Relaxed structures from a DFT study of these cases:
- an O vacancy with added H near the interface of amorphous Al2O3 on amorphous InGa3Zn2O8
- an O vacancy near the interface of amorphous Al2O3 on amorphous InGa3Zn2O8

They can include metastable forms and reference structures, such as a clean host or a free molecule. Learned potentials proposed many of the starting structures, and made any amorphous part.

A periodic cell (Al52Ga30HIn10O157Zn20, charge +1), relaxed in r2SCAN:
270
Lattice="11 0 0 0 11 0 0 0 25.3497" pbc="T T T"
Ga 8.344 3.908 0.244
O 7.843 9.394 0.232
O 0.25 9.892 0.278
In 2.458 3.903 0.496
Zn 7.58 0.356 0.747
Zn 3.57 0.675 0.691
O 5.551 7.194 0.711
Ga 9.559 9.085 0.933
Ga 5.5 5.227 0.996
Ga 3.416 7.344 1.013
O 5.752 3.185 1.23
O 8.936 5.448 1.189
O 3.647 5.468 1.188
O 1.49 7.722 1.199
In 10.964 6.182 1.261
O 8.937 2.801 1.615
O 2.958 2.272 1.696
Zn 10.881 2.848 1.704
O 3.273 10.083 1.718
O 0.331 0.971 1.763
Zn 1.417 9.708 1.898
O 8.962 10.553 2.143
O 6.251 0.347 2.182
O 0.786 4.434 2.313
O 9.84 7.794 2.328
Ga 6.009 2.084 2.636
O 5.982 5.516 2.815
Zn 8.277 6.411 2.778
O 3.903 7.814 2.797
O 7.223 8.003 3.079
Ga 10.268 0.365 3.174
Zn 8.658 3.683 3.273
Ga 5.594 7.291 3.359
Ga 3.826 9.84 3.445
Ga 2.804 1.996 3.477
In 7.262 10.013 3.479
O 0.361 9.82 3.601
O 4.624 2.535 3.881
O 7.257 2.452 3.948
Zn 4.753 4.571 3.918
O 0.919 6.696 3.851
Ga 10.691 8.062 3.959
O 2.845 0.321 4.129
Ga 1.25 4.793 4.077
O 9.999 1.862 4.274
O 8.706 5.244 4.307
Zn 2.759 7.125 4.332
O 5.393 9.753 4.399
O 1.735 2.935 4.594
O 3.085 5.205 4.681
O 8.656 10.684 4.919
O 2.924 8.896 5.053
Zn 1.581 10.334 5.131
Ga 8.304 1.528 5.207
O 5.149 7.22 5.183
Ga 5.481 2.45 5.572
O 5.896 4.26 5.626
O 10.032 8.002 5.642
O 0.511 4.697 5.828
Zn 10.707 2.895 5.861
Ga 4.592 8.849 5.984
O 6.648 1.141 6.113
In 7.81 4.992 6.215
Zn 4.803 5.847 6.419
O 8.752 2.872 6.493
In 2.433 3.864 6.541
Zn 10.745 6.328 6.591
O 4.04 2.434 6.744
In 9.13 9.585 6.691
O 0.545 10.3 6.699
O 4.527 10.445 7.001
O 7.098 9.168 7.214
O 0.957 2.448 7.44
Ga 6.306 10.809 7.384
O 9.185 5.756 7.493
O 1.332 7.056 7.473
O 6.32 6.006 7.654
Zn 1.527 0.583 7.758
O 3.639 5.091 7.753
O 4.216 8.048 7.8
Ga 0.856 8.749 7.773
O 8.868 0.264 8.069
Ga 4.449 1.922 8.454
In 8.042 2.215 8.466
O 10.119 8.878 8.491
O 6.131 1.166 8.699
Zn 2.896 6.713 8.685
Ga 3.864 9.788 8.69
In 6.193 7.825 8.77
O 3.152 0.746 8.909
Ga 5.468 4.83 8.949
O 2.027 9.546 8.899
O 7.142 3.993 9.099
Ga 0.381 2.734 9.212
Zn 8.795 5.116 9.247
O 9.658 3.217 9.514
O 5.496 9.702 9.633
O 0.257 0.878 9.726
O 4.525 3.298 9.667
O 1.643 3.958 9.79
Ga 9.609 10.916 9.768
Ga 9.512 7.91 9.921
O 4.891 6.302 9.967
O 7.785 7.343 10.001
Zn 1.91 0.053 10.37
O 10.071 6.232 10.369
Zn 6.317 0.232 10.558
O 8.224 0.984 10.559
O 2.137 6.951 10.598
Ga 3.101 3.356 10.813
O 9.818 9.472 10.999
In 0.787 5.423 11.124
O 3.019 9.824 11.313
O 2.475 1.769 11.53
In 9.153 2.578 11.635
Zn 7.877 6.298 11.72
Ga 4.474 6.364 11.759
O 0.018 3.527 11.944
Ga 2.231 8.306 11.876
O 5.343 1.035 12.047
O 3.544 4.686 12.035
O 8.251 4.457 12.146
O 6.117 6.868 12.439
Zn 3.697 0.19 12.507
O 10.32 1.1 12.825
Ga 1.102 1.567 12.801
Ga 9.888 9.096 12.841
O 3.53 7.48 12.96
O 8.551 7.807 12.99
O 0.678 8.341 12.989
O 0.67 5.651 13.255
Ga 6.206 1.886 13.384
O 1.993 0.078 13.501
Ga 6.786 8.23 13.523
O 8.053 2.124 13.616
Al 0.102 4.058 13.645
O 6.014 3.694 13.664
Zn 4.132 4.145 13.754
Al 7.86 4.081 13.827
O 6.607 10.022 13.755
O 1.334 2.868 14.057
Al 0.757 7.06 14.251
O 9.761 10.024 14.426
Ga 9.487 0.944 14.57
O 9.605 4.039 14.569
O 7.546 5.575 14.836
Al 3.778 7.503 14.787
O 4.251 5.716 15.015
O 5.555 1.373 15.099
O 5.832 7.607 15.102
O 3.405 9.293 15.088
Al 2.049 10.481 15.132
O 2.138 6.797 15.261
O 10.401 7.301 15.317
Al 6.521 10.857 15.277
O 3.345 3.438 15.493
Al 5.914 5.793 15.636
Al 8.851 6.506 15.695
Al 1.531 2.512 15.825
O 8.115 0.37 15.887
O 10.617 1.896 15.876
Al 2.608 5.137 15.878
Al 10.012 9.008 15.934
O 2.374 0.958 16.032
O 0.919 4.281 16.124
O 8.329 8.212 16.089
O 0.735 9.673 16.056
Al 4.855 2.708 16.151
Al 9.957 3.578 16.346
O 5.893 4.132 16.482
O 5.793 9.832 16.485
Al 6.643 8.241 16.699
Al 4.131 9.378 16.717
O 8.223 2.887 16.869
O 9.136 5.2 16.9
O 4.176 7.673 17.044
O 6.799 6.351 17.228
Al 7.466 4.445 17.264
Al 8.083 1.237 17.436
O 2.755 5.321 17.623
O 4.41 1.987 17.658
O 2.998 10.211 17.662
O 1.663 2.527 17.799
Al 1.247 9.63 17.784
Al 2.802 1.04 17.917
O 10.275 9.097 18.118
O 10.43 3.464 18.192
Al 1.306 4.342 18.217
Al 3.001 6.991 18.16
O 1.529 7.965 18.245
O 6.641 0.687 18.303
O 6.923 8.617 18.428
O 9.461 0.817 18.466
Al 0.037 1.799 18.533
O 0.989 0.199 18.601
O 0.258 5.757 18.568
H 7.798 4.55 18.891
Al 9.647 5.041 18.877
Al 7.335 6.98 18.919
Al 10.854 7.452 18.931
O 9.05 6.794 19.051
Al 5.242 1.633 19.205
Al 9.539 10.253 19.343
Al 6.468 10.156 19.364
O 3.52 0.963 19.667
O 4.855 9.387 19.713
O 3.603 6.789 19.798
O 1.931 4.252 20.037
O 6.113 6.329 20.016
O 6.073 3.048 20.123
O 8.034 10.073 20.223
O 0.534 1.892 20.261
Al 1.04 0.151 20.492
O 5.854 0.566 20.6
O 9.782 4.715 20.631
O 2.176 9.75 20.586
O 0.224 7.529 20.658
Al 4.999 7.826 20.658
Al 3.837 10.489 20.674
Al 5.989 4.732 20.777
Al 2.936 5.512 20.803
O 10.5 10.324 20.785
Al 1.342 3.059 21.233
Al 6.645 1.902 21.492
O 4.322 4.614 21.47
Al 0.056 5.861 21.508
Al 1.781 8.172 21.547
O 6.396 8.456 21.602
O 1.819 6.277 21.908
O 3.665 8.206 21.89
Al 7.676 9.551 21.892
O 8.313 2.371 22.003
O 7.212 4.891 22.091
Al 8.93 4.251 22.162
O 1.073 0.384 22.285
O 2.694 2.461 22.283
O 0.417 4.009 22.372
O 3.995 10.959 22.466
Al 10.682 10.177 22.608
Al 4.116 3.391 22.747
O 9.777 6.059 22.721
O 9.161 9.058 22.732
O 5.656 2.519 22.841
O 7.159 0.081 22.856
O 0.876 8.826 23.042
Al 2.538 0.817 23.056
O 5.056 6.377 23.399
Al 8.485 1.335 23.467
Al 6.636 5.788 23.523
Al 4.264 7.898 23.496
Al 5.437 10.814 23.542
Al 9.287 7.481 23.569
O 9.996 0.475 23.88
O 9.294 3.822 23.962
Al 0.064 3.967 24.075
O 7.632 7.125 24.107
O 5.436 9.143 24.131
O 4.053 3.487 24.487
O 2.932 8.005 24.64
O 2.129 0.545 24.709
Al 5.728 2.611 24.799
Al 1.105 8.382 24.791
O 5.13 0.886 24.896
O 7.55 1.922 24.864
O 6.66 4.586 24.872
O 0.944 5.171 24.996
O 10.322 7.69 24.993
O 0.522 2.593 25.087
Al 6.62 8.226 25.104
Al 0.419 0.749 25.242

A periodic cell (Al52Ga30HIn10O157Zn20, charge +3), relaxed in r2SCAN:
270
Lattice="11 0 0 0 11 0 0 0 25.3497" pbc="T T T"
O 5.391 7.096 0.247
O 7.832 9.4 0.195
Ga 8.246 3.976 0.274
O 0.237 9.908 0.318
In 2.448 3.859 0.451
Zn 7.51 0.341 0.663
Zn 3.6 0.653 0.705
Ga 5.455 5.229 0.918
Ga 9.534 9.111 0.954
O 8.852 5.544 1.082
Ga 3.285 7.276 1.063
O 5.843 3.245 1.172
O 3.602 5.42 1.188
O 1.421 7.732 1.25
In 10.908 6.19 1.276
O 8.933 2.889 1.601
O 2.998 2.271 1.675
Zn 10.867 2.871 1.738
O 3.25 10.078 1.731
O 0.319 1.005 1.794
Zn 1.394 9.727 1.945
O 8.941 10.589 2.111
O 6.228 0.39 2.153
O 0.734 4.473 2.319
O 9.789 7.808 2.342
Ga 6.011 2.131 2.603
O 5.949 5.604 2.717
Zn 8.197 6.44 2.736
O 3.898 7.785 2.76
O 7.12 8.069 2.827
Ga 10.224 0.382 3.197
Zn 8.667 3.698 3.308
Ga 5.575 7.351 3.411
In 7.247 10.045 3.431
Ga 2.807 2.021 3.464
Ga 3.816 9.872 3.454
O 0.325 9.841 3.619
O 4.623 2.588 3.835
O 7.244 2.486 3.928
Zn 4.745 4.63 3.865
O 0.88 6.721 3.875
Ga 10.646 8.079 3.973
O 2.844 0.351 4.138
Ga 1.233 4.816 4.077
O 9.962 1.918 4.259
O 8.65 5.307 4.272
Zn 2.719 7.148 4.325
O 5.399 9.702 4.361
O 1.731 2.965 4.566
O 3.075 5.244 4.655
O 8.652 10.713 4.871
O 2.934 8.913 5.024
Zn 1.575 10.348 5.136
Ga 8.268 1.552 5.202
O 5.192 7.226 5.214
Ga 5.467 2.491 5.537
O 5.875 4.306 5.574
O 9.96 8.015 5.645
O 0.482 4.707 5.822
Zn 10.662 2.918 5.875
Ga 4.587 8.85 5.996
O 6.606 1.147 6.063
In 7.775 5.037 6.199
Zn 4.764 5.838 6.425
O 8.703 2.904 6.488
In 2.404 3.867 6.529
Zn 10.712 6.342 6.577
O 4.034 2.466 6.717
In 9.099 9.619 6.678
O 0.503 10.308 6.682
O 4.503 10.459 6.98
O 7.067 9.185 7.192
O 0.928 2.446 7.422
Ga 6.283 10.833 7.363
O 9.151 5.782 7.488
O 1.272 7.093 7.466
Zn 1.507 0.581 7.749
O 3.577 5.111 7.745
O 6.287 6.002 7.666
O 4.184 8.058 7.797
Ga 0.804 8.778 7.789
O 8.83 0.291 8.044
Ga 4.432 1.945 8.428
In 8.021 2.235 8.474
O 10.076 8.962 8.553
O 6.114 1.189 8.676
Zn 2.838 6.723 8.665
Ga 3.84 9.81 8.675
In 6.166 7.841 8.765
O 3.133 0.778 8.899
O 2 9.591 8.872
Ga 5.463 4.843 8.978
Ga 0.355 2.725 9.191
O 7.13 4.006 9.155
Zn 8.785 5.111 9.231
O 9.643 3.228 9.518
O 4.497 3.315 9.649
O 5.468 9.72 9.616
O 0.223 0.878 9.723
Ga 9.592 10.88 9.736
O 1.598 3.955 9.793
O 4.874 6.316 9.982
Ga 9.468 7.934 9.957
O 7.73 7.408 10.051
Zn 1.889 0.085 10.363
O 9.993 6.238 10.405
Zn 6.31 0.235 10.535
O 8.22 0.974 10.548
O 2.027 6.967 10.546
Ga 3.068 3.36 10.791
In 0.732 5.419 11.122
O 9.765 9.473 11.062
O 2.974 9.835 11.297
O 2.458 1.781 11.549
In 9.15 2.549 11.63
Zn 7.899 6.282 11.708
Ga 4.503 6.324 11.773
Ga 2.184 8.304 11.818
O 10.988 3.523 11.972
O 3.518 4.679 12.024
O 5.35 1.002 12.051
O 8.283 4.453 12.189
Zn 3.689 0.179 12.487
O 6.137 6.765 12.521
Ga 1.1 1.565 12.834
O 10.315 1.092 12.889
O 3.518 7.493 12.884
Ga 9.864 9.079 12.897
O 0.668 8.35 13
O 8.571 7.725 13.101
O 0.67 5.656 13.273
Ga 6.195 1.859 13.392
O 2.012 0.088 13.529
O 5.976 3.681 13.631
Ga 6.793 8.185 13.558
O 8.046 2.136 13.654
Zn 4.046 4.048 13.728
Al 0.074 4.072 13.658
Al 7.844 4.019 13.821
O 6.645 9.972 13.779
O 1.292 2.878 14.093
Al 0.759 7.077 14.255
O 9.761 9.986 14.513
Ga 9.511 0.921 14.623
O 9.611 4.114 14.663
Al 3.743 7.513 14.672
O 4.135 5.697 14.919
O 5.532 1.299 15.088
O 7.526 5.396 15.052
O 5.791 7.532 15.098
O 3.436 9.274 15.102
Al 2.069 10.472 15.149
O 2.134 6.863 15.287
Al 6.548 10.803 15.301
O 10.433 7.285 15.374
O 3.295 3.425 15.509
Al 5.76 5.73 15.525
Al 8.906 6.487 15.704
O 8.118 0.412 15.9
O 10.627 1.918 15.95
Al 1.555 2.526 15.851
Al 2.586 5.187 15.905
Al 10.036 8.973 16.025
O 2.378 0.952 16.061
Al 4.78 2.61 16.122
O 0.788 9.635 16.095
O 0.929 4.319 16.188
O 8.294 8.101 16.176
Al 10.016 3.601 16.413
O 5.794 4.036 16.355
O 5.857 9.759 16.518
Al 4.178 9.357 16.715
Al 7.427 4.472 16.828
Al 6.585 8.105 16.822
O 8.224 2.935 16.953
O 9.071 5.255 17.063
O 6.55 6.189 17.182
O 4.324 7.702 17.209
Al 8.077 1.252 17.459
O 4.419 1.952 17.669
O 2.821 5.375 17.658
O 3.08 10.216 17.688
O 1.692 2.553 17.82
Al 1.338 9.63 17.811
Al 2.813 1.039 17.948
O 10.327 9.092 18.128
O 10.464 3.52 18.23
Al 1.368 4.376 18.238
H 6.237 6.025 18.163
O 6.647 0.629 18.278
Al 3.143 7.015 18.297
O 1.658 8.001 18.39
O 9.48 0.845 18.462
Al 0.061 1.823 18.519
O 6.912 8.508 18.523
O 1.02 0.208 18.595
O 0.337 5.832 18.552
Al 9.756 5.154 18.873
Al 10.955 7.507 19.017
Al 5.277 1.597 19.198
O 9.145 6.877 19.221
Al 6.444 10.107 19.34
Al 9.574 10.286 19.326
O 6.494 5.833 19.602
O 3.51 0.977 19.689
Al 7.521 7.305 19.687
O 3.825 6.722 19.94
O 4.919 9.284 19.978
O 6.239 2.88 20.107
O 1.951 4.281 20.065
O 8.049 10.073 20.179
O 0.535 1.903 20.251
Al 1.055 0.165 20.494
O 5.799 0.477 20.542
O 9.806 4.729 20.596
O 2.189 9.779 20.614
Al 6.096 4.531 20.699
Al 3.864 10.524 20.713
O 0.288 7.524 20.753
O 10.509 10.327 20.783
Al 3.029 5.455 20.88
Al 4.936 7.782 21.015
Al 1.346 3.056 21.227
O 6.848 8.039 21.229
O 4.418 4.464 21.412
Al 6.748 1.647 21.556
Al 0.135 5.845 21.562
Al 1.792 8.234 21.637
Al 7.73 9.527 21.847
O 8.39 2.351 21.985
O 7.264 4.866 22.038
O 1.907 6.259 21.958
Al 8.964 4.24 22.094
O 3.589 8.356 22.074
O 1.04 0.422 22.289
O 2.667 2.462 22.296
O 0.402 4.011 22.363
O 3.968 0.027 22.488
Al 10.671 10.233 22.631
Al 4.171 3.265 22.691
O 5.181 6.626 22.746
O 9.183 9.075 22.737
O 7.013 10.982 22.664
O 5.7 2.4 22.818
O 9.808 6.001 22.766
Al 2.499 0.823 23.077
O 0.855 8.876 23.095
Al 6.623 5.847 23.37
Al 5.419 10.85 23.515
Al 8.836 1.822 23.626
Al 9.314 7.479 23.559
Al 4.247 7.867 23.638
O 10.056 0.572 23.949
O 9.316 3.647 23.95
O 7.624 7.159 24
O 5.478 9.145 24.012
Al 0.093 3.997 24.083
O 4.096 3.498 24.428
O 2.138 0.541 24.736
O 6.614 4.645 24.732
O 2.867 7.931 24.69
O 7.557 1.95 24.843
Al 5.756 2.598 24.754
Al 1.059 8.402 24.834
O 5.172 0.869 24.925
O 0.93 5.21 25
O 10.299 7.707 25.004
Al 6.639 8.24 25.035
O 0.581 2.628 25.096
Al 0.445 0.761 25.299

A periodic cell (Al52Ga30HIn10O157Zn20, charge +2, net moment 1 μB), relaxed in r2SCAN:
270
Lattice="11 0 0 0 11 0 0 0 25.3497" pbc="T T T"
O 7.866 9.398 0.216
Ga 8.337 3.925 0.276
O 0.257 9.883 0.289
In 2.46 3.909 0.501
Zn 3.569 0.666 0.714
O 5.548 7.181 0.68
Zn 7.596 0.36 0.786
Ga 9.568 9.087 0.94
Ga 5.497 5.22 1.014
Ga 3.428 7.348 1.021
O 5.763 3.18 1.245
O 3.646 5.47 1.187
O 8.949 5.463 1.183
In 10.975 6.182 1.242
O 1.497 7.712 1.193
O 8.946 2.808 1.618
O 2.955 2.271 1.691
Zn 10.886 2.847 1.709
O 3.28 10.059 1.714
O 0.323 0.975 1.761
Zn 1.425 9.697 1.913
O 8.966 10.552 2.146
O 6.249 0.336 2.196
O 0.815 4.435 2.271
O 9.851 7.793 2.313
Ga 6.008 2.075 2.649
O 5.989 5.518 2.82
Zn 8.287 6.41 2.785
O 3.917 7.805 2.799
O 7.225 8.007 3.044
Ga 10.267 0.365 3.187
Zn 8.671 3.665 3.297
Ga 5.606 7.291 3.377
Ga 3.836 9.829 3.445
Ga 2.809 1.995 3.476
In 7.268 10.007 3.495
O 0.364 9.82 3.598
O 0.925 6.69 3.823
O 7.262 2.445 3.947
O 4.624 2.532 3.884
Zn 4.764 4.568 3.927
Ga 10.699 8.056 3.95
O 2.852 0.315 4.112
Ga 1.259 4.791 4.057
O 9.994 1.878 4.264
O 8.71 5.242 4.304
Zn 2.76 7.119 4.335
O 5.401 9.738 4.4
O 1.729 2.937 4.574
O 3.089 5.202 4.671
O 8.678 10.688 4.91
O 2.933 8.89 5.046
Zn 1.595 10.332 5.127
Ga 8.302 1.526 5.213
O 5.165 7.213 5.191
Ga 5.477 2.441 5.579
O 5.9 4.25 5.627
O 10.027 7.995 5.623
O 0.51 4.702 5.806
Zn 10.7 2.907 5.859
Ga 4.598 8.844 5.988
O 6.646 1.128 6.105
In 7.809 4.996 6.214
Zn 4.806 5.838 6.42
O 8.747 2.874 6.49
In 2.427 3.869 6.532
Zn 10.748 6.329 6.583
O 4.028 2.429 6.737
In 9.126 9.573 6.68
O 0.56 10.302 6.692
O 4.524 10.445 6.997
O 7.092 9.16 7.197
O 0.952 2.455 7.425
O 1.343 7.057 7.446
Ga 6.305 10.802 7.388
O 9.19 5.758 7.487
O 6.325 5.997 7.65
Zn 1.53 0.595 7.739
O 3.638 5.084 7.746
O 4.219 8.046 7.791
Ga 0.869 8.749 7.761
O 8.853 0.257 8.056
Ga 4.44 1.921 8.448
In 8.033 2.215 8.458
O 10.124 8.862 8.456
O 6.124 1.168 8.692
Zn 2.9 6.712 8.665
Ga 3.861 9.786 8.684
In 6.193 7.82 8.76
O 3.14 0.746 8.901
Ga 5.473 4.823 8.949
O 2.03 9.527 8.911
O 7.145 3.991 9.11
Ga 0.38 2.735 9.198
Zn 8.799 5.113 9.239
O 9.656 3.215 9.496
O 5.497 9.703 9.621
O 0.252 0.88 9.711
O 4.525 3.293 9.664
O 1.649 3.952 9.773
Ga 9.601 10.926 9.75
Ga 9.513 7.9 9.881
O 4.894 6.301 9.951
O 7.787 7.338 9.986
O 10.085 6.233 10.346
Zn 1.9 0.057 10.358
O 8.218 0.987 10.55
Zn 6.308 0.236 10.551
O 2.165 6.948 10.587
Ga 3.099 3.352 10.806
O 9.815 9.469 10.956
In 0.8 5.426 11.096
O 3.011 9.845 11.316
O 2.471 1.772 11.538
In 9.147 2.59 11.607
Zn 7.853 6.303 11.701
Ga 4.447 6.374 11.733
Ga 2.224 8.32 11.848
O 0.013 3.535 11.915
O 5.333 1.04 12.037
O 3.529 4.693 12.023
O 8.255 4.468 12.133
O 6.093 6.879 12.419
Zn 3.683 0.204 12.514
O 10.314 1.13 12.815
Ga 1.101 1.573 12.807
Ga 9.877 9.087 12.782
O 3.513 7.494 12.945
O 8.532 7.815 12.97
O 0.668 8.341 12.957
O 0.687 5.645 13.23
Ga 6.196 1.898 13.365
O 1.981 0.088 13.525
Ga 6.764 8.248 13.488
O 8.044 2.14 13.611
O 6.003 3.708 13.64
Al 0.085 4.065 13.606
Zn 4.122 4.162 13.74
O 6.599 10.037 13.746
Al 7.849 4.089 13.806
O 1.311 2.888 14.061
Al 0.767 7.056 14.213
O 9.753 10.039 14.354
Ga 9.473 0.962 14.542
O 9.604 4.058 14.564
O 7.541 5.59 14.805
Al 3.766 7.52 14.756
O 4.24 5.737 15.002
O 5.549 1.384 15.084
O 5.827 7.627 15.082
O 3.381 9.294 15.107
Al 2.026 10.489 15.157
O 2.13 6.815 15.259
O 10.39 7.295 15.255
Al 6.515 10.871 15.265
O 3.332 3.453 15.489
Al 5.912 5.81 15.599
Al 8.839 6.512 15.656
Al 1.533 2.535 15.823
Al 10.001 9.006 15.805
O 8.12 0.375 15.875
O 10.608 1.902 15.875
Al 2.613 5.162 15.881
O 2.355 0.973 16.049
Al 4.842 2.712 16.13
O 8.345 8.225 16.087
O 0.683 9.684 16.084
O 0.927 4.298 16.167
Al 9.944 3.566 16.324
O 5.875 4.144 16.434
O 5.79 9.85 16.483
Al 6.636 8.257 16.682
Al 4.127 9.386 16.726
O 8.214 2.895 16.88
O 9.123 5.211 16.893
O 4.224 7.69 17.081
O 6.799 6.373 17.191
Al 7.404 4.432 17.287
Al 8.098 1.232 17.432
O 4.423 1.989 17.645
O 2.779 5.344 17.634
O 2.979 10.215 17.663
O 1.671 2.546 17.826
Al 1.217 9.623 17.819
Al 2.803 1.046 17.922
O 10.42 3.465 18.19
Al 1.336 4.359 18.207
Al 3.051 7.006 18.185
O 6.659 0.686 18.309
O 1.569 7.957 18.271
O 10.342 9.072 18.282
O 6.954 8.616 18.418
O 9.475 0.814 18.469
Al 0.046 1.805 18.532
O 1.003 0.22 18.625
O 0.258 5.75 18.605
Al 9.651 5.046 18.72
Al 7.332 6.965 18.885
Al 10.927 7.452 19.008
O 9.052 6.761 19.134
Al 5.263 1.638 19.188
Al 6.488 10.148 19.346
Al 9.559 10.266 19.382
O 3.531 0.999 19.668
O 4.878 9.39 19.711
O 3.63 6.815 19.841
O 6.143 6.309 20.015
O 6.134 3.018 20.128
O 1.934 4.32 20.074
O 8.04 10.099 20.237
O 0.524 1.932 20.273
Al 1.059 0.182 20.51
O 9.312 4.66 20.529
O 5.825 0.544 20.601
H 8.988 5.578 20.649
O 2.22 9.803 20.608
O 0.395 7.465 20.725
Al 5.038 7.842 20.671
Al 3.9 10.54 20.683
Al 6.028 4.705 20.764
Al 3.004 5.527 20.844
O 10.524 10.341 20.818
Al 1.351 3.096 21.226
O 4.364 4.572 21.448
Al 6.636 1.855 21.512
Al 1.902 8.258 21.584
O 6.447 8.421 21.599
Al 0.3 5.979 21.787
O 3.733 8.286 21.911
Al 7.688 9.547 21.893
O 8.316 2.318 22.051
O 7.193 4.858 22.14
O 2.017 6.294 22.084
Al 8.847 4.11 22.235
O 1.077 0.425 22.302
O 2.652 2.529 22.335
O 0.301 4.096 22.278
O 4 0.012 22.486
O 9.765 6.123 22.605
Al 10.703 10.191 22.627
O 9.176 9.07 22.732
Al 4.136 3.398 22.763
O 7.141 0.069 22.853
O 5.657 2.494 22.853
O 0.916 8.848 23.048
Al 2.537 0.851 23.082
O 5.04 6.361 23.359
Al 8.461 1.253 23.504
Al 6.617 5.786 23.547
Al 4.283 7.893 23.519
Al 9.273 7.495 23.564
Al 5.424 10.815 23.573
O 9.999 0.454 23.899
O 9.293 3.874 23.984
Al 0.061 3.946 24.061
O 7.632 7.117 24.108
O 5.456 9.14 24.135
O 4.069 3.488 24.501
O 2.946 8.016 24.646
O 2.132 0.537 24.726
Al 5.731 2.602 24.824
Al 1.124 8.39 24.802
O 5.134 0.881 24.927
O 7.557 1.908 24.877
O 6.661 4.583 24.889
O 0.948 5.166 24.934
O 0.519 2.578 25.049
O 10.344 7.677 24.962
Al 6.637 8.23 25.12
Al 0.423 0.738 25.258
